CaZn2PAs (P2/m)

The formula and the starting structure were drawn at random, so another structure may well be more stable.

Structure relaxed by PBEsol in the program VASP. Relaxed separately: the machine-learned potential PET-MAD-S 1.6.

Computing times, on virtual CPUs of a shared server
Method | k-points | One run
PBEsol (VASP) | 9×10×7 | 2.8 min on 1 CPU
r2SCAN+D3(BJ) (VASP) | 9×10×7 | 4.8 min on 4 CPUs
PET-MAD-S 1.6 | n/a | under 1 s on 1 CPU
One run is the wall time to compute the 5-atom cell from scratch, at fixed geometry with those k-points, plus any analysis of its bands, orbitals and charges, which differs between methods.

A machine-learned potential finds that this structure, once disturbed, distorts and gains at least 142 meV per atom. The density of states is a broadened average over interpolated bands, and can be 20% or more from the value at the Fermi level itself. The formation energy's elemental references include orthorhombic P.

The crystal is monoclinic (P2/m). Its primitive cell in extended XYZ format, in Å:
5
Lattice="4.5195 0 -0.0097 0 3.8542 0 -0.8393 0 6.0839" pbc="T T T"
P 1.84 0 3.037
Ca 2.26 0 -0.005
Zn 0.64 1.927 2.305
Zn 3.041 1.927 3.77
As 0 1.927 0

Property | Method and value
Formation energy (eV/atom) | PBEsol gives −0.370, PET-MAD-S 1.6 gives −0.503
Volume per atom (Å³) | PBEsol gives 21.19, PET-MAD-S 1.6 gives 21.58
Bulk modulus (GPa) | PET-MAD-S 1.6 gives 58
Density of states at E_F (states/eV per atom) | PBEsol gives 0.25

It has no band gap in PBEsol.

At 0 K, PET-MAD-S 1.6 finds it unstable, with imaginary vibration at the zone centre (down to 44i cm⁻¹).